Relaxed structures: Fd-3m ZrMo2(111) on Fd-3m LaNi2(111)

1 cell of ZrMo2(111) on 1 of LaNi2(111), with [1-10] along [10-1]; the film is strained by −4.1% and −4.1% in the plane and +3.3% along its normal. The learned potential PET-MAD placed the film on the substrate, for up to three pairs of terminations. DFT then relaxed up to 6 Å on each side of the interface, with the rest of the substrate held and the rest of the film rigid, and the same atoms of each slab alone.

The interface (6 La, 12 Mo, 12 Ni and 6 Zr atoms), relaxed in r2SCAN+rVV10:
36
Lattice="5.1454 0 0 -2.5727 4.4561 0 0 0 38.4" pbc="T T F"
La 0.014 0.01 6.6
Ni -1.26 2.237 8.125
Ni 1.276 2.239 8.125
Ni 0.013 4.435 8.127
La -2.566 4.451 9.709
Ni 0.005 2.968 10.218
La 2.575 1.481 10.723
Ni 0 1.485 12.286
Ni -1.286 3.713 12.286
Ni 1.286 3.713 12.286
La 2.579 1.484 13.86
Ni 0.001 0.003 14.394
La 0 2.973 14.867
Ni 1.279 0.737 16.502
Ni 3.891 0.735 16.5
Ni 2.584 2.995 16.501
La 0.008 2.984 17.95
Ni 2.584 1.494 18.553
Zr 0.005 0.014 19.112
Mo 2.575 0.005 20.805
Mo -1.275 2.249 20.805
Mo 1.278 2.25 20.808
Zr 0.002 0.016 22.501
Mo 2.569 1.504 23.102
Zr -0.01 2.994 23.655
Mo 1.281 0.762 25.378
Mo 3.855 0.765 25.376
Mo 2.565 2.99 25.375
Zr -0.005 2.993 27.046
Mo -0.004 0.02 27.634
Zr 2.568 1.508 28.195
Mo -0.002 1.493 29.86
Mo -1.299 3.743 29.86
Mo 1.296 3.742 29.866
Zr 2.57 1.514 31.463
Mo -0.009 3.002 31.897

The strained slab of Fd-3m ZrMo2(111) alone (12 Mo and 6 Zr atoms), relaxed in r2SCAN+rVV10:
18
Lattice="5.1454 0 0 -2.5727 4.4561 0 0 0 25.6" pbc="T T F"
Zr -0.002 0.023 6.498
Mo 2.565 0.011 7.973
Mo -1.282 2.26 7.972
Mo 1.264 2.261 7.953
Zr -0.001 0.02 9.66
Mo 2.572 1.505 10.282
Zr -0.005 2.993 10.804
Mo 1.286 0.762 12.536
Mo 3.86 0.765 12.535
Mo 2.57 2.99 12.534
Zr 0 2.992 14.204
Mo 0.001 0.02 14.793
Zr 2.573 1.507 15.354
Mo 0.003 1.492 17.019
Mo -1.294 3.742 17.018
Mo 1.301 3.742 17.025
Zr 2.575 1.514 18.622
Mo -0.004 3.001 19.056

The interface (6 La, 12 Mo, 12 Ni and 6 Zr atoms), relaxed in r2SCAN+rVV10:
36
Lattice="5.1454 0 0 -2.5727 4.4561 0 0 0 40.32" pbc="T T F"
La 0.014 0.01 7.403
Ni -1.26 2.237 8.928
Ni 1.276 2.239 8.928
Ni 0.013 4.435 8.93
La -2.566 4.451 10.512
Ni 0.005 2.968 11.022
La 2.575 1.481 11.526
Ni 0 1.485 13.09
Ni -1.286 3.713 13.09
Ni 1.286 3.713 13.09
La 2.578 1.486 14.692
Ni 0 0.005 15.131
La -0.008 2.98 15.776
Ni 1.243 0.733 17.219
Ni 3.899 0.729 17.221
Ni 2.567 3.027 17.218
La -0.017 2.995 19.041
Ni 2.566 1.503 19.084
Mo 3.848 0.767 21.242
Mo 1.285 0.761 21.253
Mo 2.571 2.99 21.254
Zr -0.001 2.991 22.86
Mo -0.002 0.021 23.565
Zr 2.563 1.511 24.049
Mo -0.008 1.515 25.776
Mo -1.289 3.735 25.776
Mo 1.274 3.736 25.776
Zr 2.572 1.506 27.484
Mo 0 2.991 28.05
Zr 0 0.022 28.615
Mo 2.575 0.019 30.301
Mo -1.283 2.249 30.303
Mo 1.289 2.25 30.3
Zr 0.007 0.024 31.97
Mo 2.579 1.5 32.515
Zr 0.005 2.998 33.01

The strained slab of Fd-3m ZrMo2(111) alone (12 Mo and 6 Zr atoms), relaxed in r2SCAN+rVV10:
18
Lattice="5.1454 0 0 -2.5727 4.4561 0 0 0 25.6" pbc="T T F"
Mo 1.332 0.669 6.901
Mo 3.878 0.902 6.895
Mo 2.443 2.949 6.905
Zr -0.028 2.998 8.479
Mo 5.12 0.024 9.148
Zr 2.539 1.517 9.635
Mo -0.027 1.52 11.375
Mo -1.304 3.743 11.378
Mo 1.26 3.736 11.38
Zr 2.556 1.514 13.094
Mo -0.016 2.999 13.66
Zr -0.016 0.03 14.225
Mo 2.559 0.027 15.911
Mo -1.299 2.257 15.913
Mo 1.273 2.258 15.91
Zr -0.009 0.032 17.579
Mo 2.563 1.508 18.125
Zr -0.011 3.006 18.62

The interface (6 La, 12 Mo, 12 Ni and 6 Zr atoms), relaxed in r2SCAN+rVV10:
36
Lattice="5.1454 0 0 -2.5727 4.4561 0 0 0 38.4" pbc="T T F"
La 0.014 0.01 6.649
Ni -1.26 2.237 8.175
Ni 1.276 2.239 8.174
Ni 0.013 4.435 8.176
La -2.566 4.451 9.758
Ni 0.005 2.968 10.268
La 2.575 1.481 10.772
Ni 0 1.485 12.336
Ni -1.286 3.713 12.336
Ni 1.286 3.713 12.336
La 2.572 1.468 13.937
Ni 2.571 4.446 14.402
La -0.006 2.958 14.954
Ni 1.23 0.761 16.512
Ni 3.925 0.755 16.51
Ni 2.575 3.001 16.493
La -0.006 3.214 18.105
Ni 2.58 1.469 18.436
Zr 0.011 0.843 20.026
Mo 2.587 2.507 20.544
Zr 0.008 3.973 21.286
Mo 1.287 1.715 22.879
Mo 3.868 1.717 22.885
Mo 2.578 3.94 22.881
Zr 0.004 3.93 24.601
Mo -0.003 0.959 25.175
Zr 2.565 2.446 25.768
Mo 1.276 0.214 27.445
Mo 3.851 0.222 27.45
Mo -0.002 2.443 27.45
Zr 2.567 2.446 29.137
Mo -0.003 3.929 29.688
Zr -0.003 0.956 30.271
Mo 2.32 1 31.863
Mo -1.178 2.948 31.868
Mo 1.462 3.383 31.882

The strained slab of Fd-3m ZrMo2(111) alone (12 Mo and 6 Zr atoms), relaxed in r2SCAN+rVV10:
18
Lattice="5.1454 0 0 -2.5727 4.4561 0 0 0 25.6" pbc="T T F"
Zr 0.017 0.924 6.895
Mo 2.585 2.41 7.343
Zr -0.005 3.905 7.995
Mo 1.284 1.668 9.638
Mo 3.862 1.672 9.637
Mo 2.575 3.905 9.638
Zr 0.002 3.899 11.335
Mo -0.005 0.931 11.921
Zr 2.567 2.416 12.509
Mo 1.278 0.184 14.186
Mo 3.853 0.191 14.191
Mo 0 2.413 14.191
Zr 2.569 2.415 15.879
Mo 0 3.898 16.429
Zr -0.001 0.925 17.013
Mo 2.322 0.969 18.605
Mo -1.176 2.917 18.61
Mo 1.464 3.353 18.624
